Relaxed structures: P63/mcm Sc5Si3(10-11) on P21/m TaS3(10-1)

2 cells of Sc5Si3(10-11) on 3 of TaS3(10-1), with [11-2-3] along [010]; the film is strained by +3.9% and +2.1% in the plane and −1.2% along its normal. The learned potential PET-MAD placed the film on the substrate, for up to three pairs of terminations. DFT then relaxed up to 6 Å on each side of the interface, with the rest of the substrate held and the rest of the film rigid, and the same atoms of each slab alone.

The interface (108 S, 60 Sc, 36 Si and 36 Ta atoms), relaxed in r2SCAN+rVV10:
240
Lattice="-10.0432 0 0 -3.3477 -14.9459 0 0 0 43.2" pbc="T T F"
S -9.207 -5.228 6.762
S -5.859 -5.228 6.762
S -2.512 -5.228 6.762
S -10.883 -14.736 7.477
S -7.536 -14.736 7.477
S -4.188 -14.736 7.477
S -10.877 -11.921 7.507
S -7.53 -11.921 7.507
S -4.182 -11.921 7.507
S -7.534 -2.62 7.588
S -4.186 -2.62 7.588
S -0.838 -2.62 7.588
S -10.884 -9.833 7.776
S -7.536 -9.833 7.776
S -4.188 -9.833 7.776
S -9.208 -6.788 8.123
S -5.86 -6.788 8.123
S -2.512 -6.788 8.123
Ta -10.882 -4.973 8.627
Ta -7.534 -4.973 8.627
Ta -4.186 -4.973 8.627
Ta -9.208 -1.102 8.704
Ta -5.86 -1.102 8.704
Ta -2.513 -1.102 8.704
Ta -9.206 -11.06 9.194
Ta -5.859 -11.06 9.194
Ta -2.511 -11.06 9.194
S -12.553 -13.534 9.892
S -9.205 -13.534 9.892
S -5.857 -13.534 9.892
S -9.207 -3.703 9.943
S -5.859 -3.703 9.943
S -2.511 -3.703 9.943
S -9.207 -8.752 10.318
S -5.859 -8.752 10.318
S -2.512 -8.752 10.318
S -7.534 -1.058 10.588
S -4.186 -1.058 10.588
S -0.838 -1.058 10.588
S -10.88 -11.216 11.023
S -7.533 -11.216 11.023
S -4.185 -11.216 11.023
S -10.88 -6.124 10.951
S -7.533 -6.124 10.951
S -4.185 -6.124 10.951
Ta -10.88 -13.691 11.721
Ta -7.532 -13.691 11.721
Ta -4.185 -13.691 11.721
Ta -10.88 -8.725 12.196
Ta -7.532 -8.725 12.196
Ta -4.185 -8.725 12.196
Ta -9.206 -4.855 12.266
Ta -5.858 -4.855 12.266
Ta -2.511 -4.855 12.266
S -7.532 -3.034 12.745
S -4.185 -3.034 12.745
S -0.837 -3.034 12.745
S -12.554 -14.909 13.136
S -9.206 -14.909 13.136
S -5.858 -14.909 13.136
S -9.206 -7.202 13.323
S -5.859 -7.202 13.323
S -2.511 -7.202 13.323
S -12.554 -12.822 13.394
S -9.206 -12.822 13.394
S -5.858 -12.822 13.394
S -9.206 -10.035 13.44
S -5.858 -10.035 13.44
S -2.511 -10.035 13.44
S -10.88 -4.583 14.118
S -7.532 -4.583 14.118
S -4.185 -4.583 14.118
S -9.206 -1.955 15.744
S -5.858 -1.955 15.744
S -2.511 -1.955 15.744
S -10.88 -11.449 16.422
S -7.532 -11.449 16.422
S -4.185 -11.449 16.422
S -10.88 -14.282 16.539
S -7.532 -14.282 16.539
S -4.185 -14.282 16.539
S -10.88 -8.662 16.468
S -7.532 -8.662 16.468
S -4.185 -8.662 16.468
S -10.88 -6.576 16.726
S -7.532 -6.576 16.726
S -4.185 -6.576 16.726
S -9.206 -3.504 17.117
S -5.859 -3.504 17.117
S -2.511 -3.504 17.117
Ta -7.532 -1.683 17.595
Ta -4.185 -1.683 17.595
Ta -0.837 -1.683 17.595
Ta -12.554 -12.76 17.666
Ta -9.206 -12.76 17.666
Ta -5.858 -12.76 17.666
Ta -9.206 -7.793 18.141
Ta -5.859 -7.793 18.141
Ta -2.511 -7.793 18.141
S -9.236 -10.279 18.831
S -5.892 -10.266 18.821
S -2.47 -10.292 18.925
S -2.491 -0.443 18.938
S -9.188 -0.415 18.972
S -5.864 -0.446 18.969
S -5.953 -5.478 19.211
S -2.541 -5.477 19.157
S -9.211 -5.445 19.187
S -10.873 -12.762 19.541
S -4.206 -12.762 19.549
S -7.522 -12.722 19.476
S -7.479 -2.833 19.945
S -10.866 -7.95 20.006
S -7.556 -7.95 19.995
S -4.204 -7.971 19.975
S -4.117 -2.852 20
S -0.841 -2.768 20.038
Ta -4.271 -10.498 20.615
Ta -7.618 -10.487 20.687
Ta -10.703 -10.518 20.79
Ta -10.905 -5.48 20.94
Ta -4.241 -5.524 20.923
Ta -7.643 -5.431 21.061
Ta -5.814 -1.558 21.328
Ta -9.034 -1.541 21.378
S -7.37 -14.784 21.589
Ta -2.501 -1.633 21.598
S -9.096 -12.182 21.881
S -4.06 -14.889 22.115
S -12.564 -11.752 22.118
S -5.881 -11.749 22.105
S -9.294 -3.882 22.093
S -10.723 -14.798 22.22
S -2.638 -4.095 22.232
S -5.932 -4.004 22.234
S -5.914 -9.57 22.296
S -2.555 -9.634 22.283
S -9.119 -9.375 22.396
S -2.601 -6.869 22.458
S -5.902 -6.809 22.481
S -9.294 -6.512 22.607
S -4.497 -1.664 23.523
Sc -10.643 -12.752 23.717
Sc -4.203 -5.413 23.849
S -8.221 -2.082 23.798
Sc -7.82 -11.005 23.852
Sc -10.781 -4.836 23.857
S -1.591 -2.193 24.067
Sc -9.916 -0.415 24.61
Sc -3.076 -8.474 24.703
Sc -6.387 -7.854 24.773
Sc -6.418 -0.716 24.762
Si -11.164 -10.261 24.978
Si -4.887 -3.117 25.101
Si -5.442 -10.391 25.238
Si -8.272 -13.448 25.279
Si -9.219 -3.132 25.452
Si -1.813 -6.291 25.728
Sc -3.132 -0.732 25.671
Sc -3.214 -11.915 25.945
Sc -9.788 -8.098 25.872
Sc -6.837 -4.63 26.029
Si -11.45 -13.948 26.351
Si -4.662 -6.533 26.434
Sc -2.837 -3.971 26.563
Sc -9.56 -11.502 26.669
Si -7.412 -9.644 26.673
Sc -6.434 -12.379 26.921
Si -0.788 -2.052 27
Sc -9.913 -5.044 27.135
Si -11.84 -9.816 27.284
Si -5.173 -2.241 27.279
Sc -4.618 -9.258 27.407
Sc -8.049 -1.728 27.401
Sc -8.959 -14.517 27.931
Sc -4.007 -14.518 27.999
Sc -7.361 -7.142 28.015
Sc -2.342 -7.15 28.19
Sc -11.561 -12.371 28.741
Si -4.373 -11.881 28.7
Sc -4.881 -4.831 28.735
Si -7.729 -4.436 28.732
Sc -3.174 -1.858 29.139
Si -8.7 -12.071 29.2
Sc -9.934 -9.342 29.21
Si -2.011 -4.587 29.188
Sc -6.554 -10.124 29.514
Sc -9.902 -2.651 29.514
Si -5.015 -7.672 29.629
Si -8.363 -0.199 29.629
Sc -6.594 -13.535 30.216
Sc -9.942 -6.062 30.216
Sc -3.228 -9.729 30.279
Sc -6.576 -2.256 30.279
Si -8.155 -8.114 30.862
Si -1.46 -0.641 30.862
Sc -3.261 -13.136 30.974
Sc -6.608 -5.663 30.974
Sc -9.962 -13.928 31.339
Si -11.173 -11.207 31.338
Sc -3.266 -6.455 31.339
Si -4.478 -3.734 31.338
Sc -8.31 -10.916 31.684
Sc -1.615 -3.443 31.684
Si -5.47 -11.393 31.835
Si -8.818 -3.92 31.835
Sc -10.904 -8.681 32.447
Sc -5.803 -8.69 32.439
Sc -9.151 -1.217 32.439
Sc -4.209 -1.208 32.447
Sc -5.093 -13.951 33.125
Si -7.917 -13.477 33.061
Sc -8.441 -6.478 33.125
Si -11.264 -6.004 33.061
Si -12.23 -13.648 33.532
Si -5.535 -6.175 33.532
Sc -3.416 -10.925 33.566
Sc -6.764 -3.452 33.566
Sc -10.126 -11.739 33.811
Sc -3.43 -4.266 33.811
Si -8.515 -9.261 33.995
Si -1.819 -1.788 33.995
Sc -3.376 -7.571 34.549
Sc -6.724 -0.098 34.549
Sc -6.745 -11.351 34.628
Sc -10.093 -3.878 34.628
Si -11.628 -9.693 35.196
Si -4.933 -2.22 35.196
Sc -6.919 -14.631 35.474
Sc -6.802 -7.879 35.5
Sc -10.267 -7.158 35.474
Sc -0.107 -0.406 35.5
Si -4.665 -12.919 35.655
Si -8.013 -5.446 35.655
Sc -11.982 -12.399 36.019
Sc -5.287 -4.926 36.019
Si -9.145 -12.888 36.125
Si -2.45 -5.415 36.125
Sc -9.31 -10.287 36.476
Sc -2.615 -2.815 36.476

The strained slab of P63/mcm Sc5Si3(10-11) alone (60 Sc and 36 Si atoms), relaxed in r2SCAN+rVV10:
96
Lattice="-10.0432 0 0 -3.3477 -14.9459 0 0 0 25.6" pbc="T T F"
Sc -10.516 -12.968 6.533
Sc -3.82 -5.495 6.533
Si -10.692 -10.368 6.914
Si -3.996 -2.895 6.914
Sc -7.87 -10.929 6.959
Sc -1.175 -3.456 6.959
Si -5.184 -10.323 7.403
Si -8.531 -2.851 7.403
Sc -2.886 -8.639 7.556
Sc -6.387 -7.888 7.555
Sc -6.233 -1.167 7.555
Sc -9.734 -0.416 7.554
Si -8.247 -13.556 7.816
Si -1.552 -6.083 7.816
Sc -3.085 -11.881 8.425
Sc -6.433 -4.408 8.425
Sc -9.805 -8.216 8.532
Sc -3.11 -0.743 8.532
Si -11.342 -13.975 9.041
Si -4.646 -6.502 9.041
Sc -9.7 -11.5 9.257
Sc -3.004 -4.026 9.257
Sc -6.39 -12.335 9.468
Si -7.587 -9.632 9.454
Sc -9.737 -4.862 9.467
Si -0.892 -2.159 9.454
Sc -4.693 -9.293 9.914
Sc -8.04 -1.82 9.914
Si -11.949 -9.784 9.958
Si -5.254 -2.311 9.958
Sc -8.977 -14.573 10.582
Sc -4.021 -14.567 10.586
Sc -7.368 -7.094 10.586
Sc -2.282 -7.1 10.582
Si -4.375 -11.857 11.224
Si -7.723 -4.384 11.224
Sc -11.561 -12.333 11.348
Sc -4.866 -4.86 11.348
Si -8.697 -12.059 11.745
Sc -9.932 -9.322 11.73
Si -2.001 -4.586 11.745
Sc -3.236 -1.849 11.73
Sc -6.56 -10.114 12.062
Sc -9.907 -2.641 12.062
Si -5.021 -7.662 12.177
Si -8.369 -0.189 12.177
Sc -6.6 -13.524 12.764
Sc -3.234 -9.719 12.827
Sc -9.948 -6.052 12.764
Sc -6.581 -2.246 12.827
Si -8.161 -8.104 13.41
Si -1.466 -0.631 13.41
Sc -3.266 -13.126 13.522
Sc -6.614 -5.653 13.522
Sc -9.968 -13.918 13.887
Si -11.179 -11.197 13.886
Sc -3.272 -6.445 13.887
Si -4.484 -3.724 13.886
Sc -8.316 -10.906 14.232
Sc -1.62 -3.433 14.232
Si -5.476 -11.383 14.383
Si -8.824 -3.91 14.383
Sc -10.91 -8.671 14.995
Sc -5.809 -8.68 14.987
Sc -9.156 -1.207 14.987
Sc -4.215 -1.198 14.995
Si -7.922 -13.466 15.609
Si -11.27 -5.994 15.609
Sc -5.099 -13.94 15.673
Sc -8.447 -6.467 15.673
Si -12.236 -13.638 16.08
Sc -3.422 -10.915 16.114
Si -5.541 -6.165 16.08
Sc -6.769 -3.442 16.114
Sc -10.132 -11.728 16.359
Sc -3.436 -4.255 16.359
Si -8.521 -9.251 16.544
Si -1.825 -1.778 16.544
Sc -3.382 -7.561 17.097
Sc -6.73 -0.088 17.097
Sc -6.751 -11.341 17.176
Sc -10.099 -3.868 17.176
Si -11.634 -9.682 17.744
Si -4.939 -2.209 17.744
Sc -6.925 -14.621 18.022
Sc -6.808 -7.869 18.048
Sc -10.273 -7.148 18.022
Sc -0.113 -0.396 18.048
Si -4.671 -12.909 18.203
Si -8.018 -5.436 18.203
Sc -11.988 -12.389 18.567
Sc -5.293 -4.916 18.567
Si -9.151 -12.878 18.673
Si -2.455 -5.405 18.673
Sc -9.316 -10.277 19.024
Sc -2.621 -2.804 19.024

The interface (108 S, 60 Sc, 36 Si and 36 Ta atoms), relaxed in r2SCAN+rVV10:
240
Lattice="-10.0432 0 0 -3.3477 -14.9459 0 0 0 43.2" pbc="T T F"
S -9.207 -5.228 6.808
S -5.859 -5.228 6.808
S -2.512 -5.228 6.808
S -10.883 -14.736 7.523
S -7.536 -14.736 7.523
S -4.188 -14.736 7.523
S -10.877 -11.921 7.553
S -7.53 -11.921 7.553
S -4.182 -11.921 7.553
S -7.534 -2.62 7.634
S -4.186 -2.62 7.634
S -0.838 -2.62 7.634
S -10.884 -9.833 7.822
S -7.536 -9.833 7.822
S -4.188 -9.833 7.822
S -9.208 -6.788 8.168
S -5.86 -6.788 8.168
S -2.512 -6.788 8.168
Ta -10.882 -4.973 8.673
Ta -7.534 -4.973 8.673
Ta -4.186 -4.973 8.673
Ta -9.208 -1.102 8.75
Ta -5.86 -1.102 8.75
Ta -2.513 -1.102 8.75
Ta -9.206 -11.06 9.24
Ta -5.859 -11.06 9.24
Ta -2.511 -11.06 9.24
S -12.553 -13.534 9.938
S -9.205 -13.534 9.938
S -5.857 -13.534 9.938
S -9.207 -3.703 9.989
S -5.859 -3.703 9.989
S -2.511 -3.703 9.989
S -9.207 -8.752 10.364
S -5.859 -8.752 10.364
S -2.512 -8.752 10.364
S -7.534 -1.058 10.633
S -4.186 -1.058 10.633
S -0.838 -1.058 10.633
S -10.88 -6.124 10.997
S -7.533 -6.124 10.997
S -4.185 -6.124 10.997
S -10.88 -11.216 11.069
S -7.533 -11.216 11.069
S -4.185 -11.216 11.069
Ta -10.88 -13.691 11.767
Ta -7.532 -13.691 11.767
Ta -4.185 -13.691 11.767
Ta -10.88 -8.725 12.242
Ta -7.532 -8.725 12.242
Ta -4.185 -8.725 12.242
Ta -9.206 -4.855 12.312
Ta -5.858 -4.855 12.312
Ta -2.511 -4.855 12.312
S -7.532 -3.034 12.791
S -4.185 -3.034 12.791
S -0.837 -3.034 12.791
S -12.554 -14.909 13.182
S -9.206 -14.909 13.182
S -5.858 -14.909 13.182
S -12.554 -12.822 13.44
S -9.206 -12.822 13.44
S -5.858 -12.822 13.44
S -9.206 -7.202 13.369
S -5.859 -7.202 13.369
S -2.511 -7.202 13.369
S -9.206 -10.035 13.485
S -5.858 -10.035 13.485
S -2.511 -10.035 13.485
S -10.88 -4.583 14.164
S -7.532 -4.583 14.164
S -4.185 -4.583 14.164
S -9.206 -1.955 15.79
S -5.858 -1.955 15.79
S -2.511 -1.955 15.79
S -10.88 -11.449 16.468
S -7.532 -11.449 16.468
S -4.185 -11.449 16.468
S -10.88 -8.662 16.514
S -7.532 -8.662 16.514
S -4.185 -8.662 16.514
S -10.88 -14.282 16.585
S -7.532 -14.282 16.585
S -4.185 -14.282 16.585
S -10.88 -6.576 16.772
S -7.532 -6.576 16.772
S -4.185 -6.576 16.772
S -9.206 -3.504 17.163
S -5.859 -3.504 17.163
S -2.511 -3.504 17.163
Ta -7.532 -1.683 17.641
Ta -4.185 -1.683 17.641
Ta -0.837 -1.683 17.641
Ta -12.554 -12.76 17.712
Ta -9.206 -12.76 17.712
Ta -5.858 -12.76 17.712
Ta -9.206 -7.793 18.187
Ta -5.859 -7.793 18.187
Ta -2.511 -7.793 18.187
S -9.132 -10.241 18.897
S -5.929 -10.244 18.897
S -5.864 -0.363 18.897
S -2.516 -10.274 18.973
S -9.232 -0.416 19.007
S -2.498 -0.438 19.002
S -9.065 -5.416 19.172
S -5.824 -5.454 19.287
S -2.549 -5.522 19.312
S -7.546 -12.755 19.552
S -10.925 -12.732 19.588
S -4.146 -12.711 19.61
S -0.772 -2.882 19.932
S -7.651 -2.844 19.973
S -4.168 -2.844 19.971
S -10.887 -7.937 20.068
S -7.51 -7.925 20.058
S -4.218 -7.926 20.11
Ta -10.672 -10.536 20.725
Ta -4.386 -10.47 20.743
Ta -7.54 -10.547 20.849
Ta -10.734 -5.48 20.872
Ta -4.258 -5.411 21.137
Ta -7.465 -5.259 21.061
Ta -6.038 -1.386 21.076
Ta -2.349 -1.66 21.319
Ta -9.384 -1.478 21.43
S -10.893 -14.805 21.848
S -4.255 -0.093 21.822
S -5.84 -12.142 21.911
S -9.366 -12.225 22.029
S -4.378 -14.786 22.082
S -2.336 -4.072 22.112
S -2.48 -10.063 22.177
S -5.803 -3.595 22.231
S -9.088 -6.629 22.322
S -9.272 -3.745 22.37
S -9.154 -9.435 22.464
S -5.909 -9.32 22.493
S -2.844 -6.705 23.069
S -5.981 -6.096 23.167
Sc -7.54 -13.074 23.392
S -3.138 -2.109 23.74
Sc -10.796 -5.349 23.828
Sc -4.94 -11.191 24.138
Sc -10.326 -10.986 24.088
Sc -4.008 -4.513 24.081
Sc -7.514 -4.056 24.091
S -9.128 -0.887 24.063
Si -5.075 -14.038 24.249
Si -8.587 -6.829 24.517
S -12.629 -11.771 24.576
Sc -7.58 -9.321 24.636
S -6.212 -1.922 24.803
Si -3.614 -0.375 24.876
Sc -1.087 -1.839 25.108
Si -10.324 -8.393 25.237
Sc -2.761 -7.208 25.593
Sc -12.863 -13.885 25.741
Sc -6.133 -6.506 25.657
Si -7.987 -11.849 25.831
Si -4.923 -8.98 25.808
Sc -9.336 -14.537 25.93
Si -8.202 -1.545 25.946
Si -1.607 -4.514 26.231
Sc -2.906 -10.503 26.775
Sc -6.07 -13.867 26.859
Sc -9.591 -6.446 26.946
Sc -6.225 -3.078 26.973
Si -4.221 -4.979 27.054
Si -10.952 -12.446 27.333
Sc -9.441 -9.915 27.339
Sc -2.899 -2.338 27.427
Sc -6.182 -10.674 27.704
Si -7.355 -8.05 27.741
Si -0.661 -0.61 27.73
Sc -9.622 -3.28 27.774
Si -11.673 -8.226 28.168
Sc -4.434 -7.719 28.176
Sc -7.817 -0.204 28.211
Si -5.05 -0.767 28.288
Sc -8.689 -13.01 28.909
Sc -3.768 -13 28.904
Sc -7.119 -5.571 28.912
Sc -2.042 -5.562 28.905
Si -4.112 -10.31 29.491
Si -7.46 -2.837 29.491
Sc -11.29 -10.787 29.6
Sc -4.595 -3.314 29.6
Si -8.433 -10.494 29.974
Sc -9.653 -7.772 29.975
Si -1.737 -3.021 29.974
Sc -2.958 -0.299 29.975
Sc -6.301 -8.559 30.333
Sc -9.649 -1.086 30.333
Si -11.458 -13.58 30.448
Si -4.762 -6.107 30.448
Sc -6.341 -11.97 31.034
Sc -9.689 -4.497 31.034
Sc -2.975 -8.164 31.098
Sc -6.323 -0.691 31.098
Si -4.565 -14.028 31.638
Si -7.912 -6.555 31.638
Sc -3.026 -11.561 31.748
Sc -6.374 -4.088 31.748
Sc -9.73 -12.317 32.102
Sc -3.035 -4.844 32.102
Si -10.933 -9.665 32.174
Si -4.237 -2.192 32.174
Sc -8.092 -9.357 32.524
Sc -1.397 -1.884 32.524
Si -5.182 -9.809 32.634
Si -8.53 -2.337 32.634
Sc -12.24 -14.593 33.179
Sc -7.302 -14.605 33.202
Sc -10.649 -7.132 33.202
Sc -5.545 -7.12 33.179
Sc -4.841 -12.386 33.89
Sc -8.189 -4.913 33.89
Si -7.77 -11.88 33.995
Si -1.075 -4.407 33.995
Si -11.872 -12.103 34.219
Si -5.177 -4.631 34.219
Sc -3.13 -9.517 34.502
Sc -6.477 -2.044 34.502
Sc -9.941 -10.066 34.82
Si -8.172 -7.668 34.79
Sc -3.245 -2.593 34.82
Si -1.477 -0.195 34.79
Sc -9.757 -13.624 35.053
Sc -3.062 -6.151 35.053
Sc -6.395 -9.733 35.261
Sc -9.742 -2.26 35.261
Si -11.433 -8.009 35.858
Si -4.737 -0.536 35.858
Sc -6.559 -13.302 36.145
Sc -9.907 -5.829 36.145
Sc -3.128 -13.511 36.172
Sc -6.476 -6.038 36.172
Si -4.701 -11.387 36.43
Si -8.049 -3.914 36.43

The strained slab of P63/mcm Sc5Si3(10-11) alone (60 Sc and 36 Si atoms), relaxed in r2SCAN+rVV10:
96
Lattice="-10.0432 0 0 -3.3477 -14.9459 0 0 0 25.6" pbc="T T F"
Sc -7.601 -13.427 6.484
Sc -10.947 -5.955 6.484
Si -5.043 -13.513 6.695
Si -8.389 -6.039 6.695
Sc -10.606 -10.975 7.395
Sc -3.912 -3.502 7.395
Sc -5.448 -11.045 7.526
Sc -8.796 -3.571 7.523
Sc -8.02 -8.564 7.753
Si -10.895 -8.315 7.844
Sc -1.326 -1.092 7.753
Si -4.201 -0.842 7.844
Si -5.21 -8.454 8.324
Si -8.559 -0.981 8.325
Sc -3.036 -13.32 8.38
Sc -6.381 -5.847 8.379
Sc -9.71 -14.009 8.535
Si -8.086 -11.431 8.464
Sc -3.013 -6.534 8.536
Si -1.391 -3.958 8.463
Sc -6.389 -13.574 9.408
Sc -3.063 -9.841 9.413
Sc -9.735 -6.098 9.407
Sc -6.415 -2.37 9.415
Si -11.345 -11.935 9.96
Si -4.649 -4.462 9.96
Sc -9.727 -9.5 10.072
Sc -3.032 -2.028 10.072
Si -7.626 -7.562 10.405
Si -0.931 -0.089 10.405
Sc -6.447 -10.22 10.461
Sc -9.795 -2.747 10.46
Sc -11.424 -14.724 10.836
Sc -4.729 -7.251 10.836
Si -1.901 -7.719 10.888
Si -5.249 -0.246 10.887
Sc -4.029 -12.479 11.475
Sc -7.376 -5.007 11.477
Sc -8.971 -12.521 11.554
Sc -2.276 -5.048 11.555
Si -4.367 -9.789 12.148
Si -7.715 -2.317 12.148
Sc -11.545 -10.267 12.257
Sc -4.85 -2.794 12.257
Sc -6.56 -14.724 12.632
Si -8.687 -9.973 12.631
Sc -9.908 -7.252 12.632
Si -1.992 -2.501 12.631
Sc -6.556 -8.039 12.99
Sc -9.903 -0.566 12.99
Si -11.713 -13.06 13.105
Si -5.017 -5.587 13.105
Sc -6.596 -11.449 13.691
Sc -9.944 -3.976 13.691
Sc -3.23 -7.644 13.755
Sc -6.577 -0.171 13.755
Si -4.819 -13.508 14.296
Si -8.167 -6.035 14.296
Sc -3.281 -11.041 14.405
Sc -6.629 -3.568 14.405
Sc -9.985 -11.796 14.76
Si -11.188 -9.145 14.831
Sc -3.29 -4.323 14.76
Si -4.492 -1.672 14.831
Sc -8.347 -8.837 15.181
Sc -1.652 -1.364 15.181
Si -5.437 -9.289 15.291
Si -8.784 -1.816 15.291
Sc -12.495 -14.073 15.836
Sc -5.8 -6.6 15.836
Sc -7.556 -14.085 15.859
Sc -10.904 -6.612 15.859
Sc -5.096 -11.865 16.547
Sc -8.444 -4.393 16.547
Si -8.025 -11.36 16.652
Si -1.33 -3.887 16.652
Si -12.127 -11.583 16.876
Si -5.432 -4.11 16.876
Sc -3.385 -8.997 17.159
Sc -6.732 -1.524 17.159
Si -5.08 -14.621 17.447
Si -8.427 -7.148 17.447
Sc -10.196 -9.546 17.477
Sc -3.5 -2.073 17.477
Sc -10.012 -13.104 17.71
Sc -3.316 -5.631 17.71
Sc -6.649 -9.213 17.918
Sc -9.997 -1.74 17.918
Si -11.688 -7.489 18.515
Si -4.992 -0.016 18.515
Sc -3.383 -12.991 18.829
Sc -6.814 -12.781 18.802
Sc -6.731 -5.518 18.829
Sc -10.161 -5.308 18.802
Si -4.956 -10.866 19.088
Si -8.304 -3.393 19.088
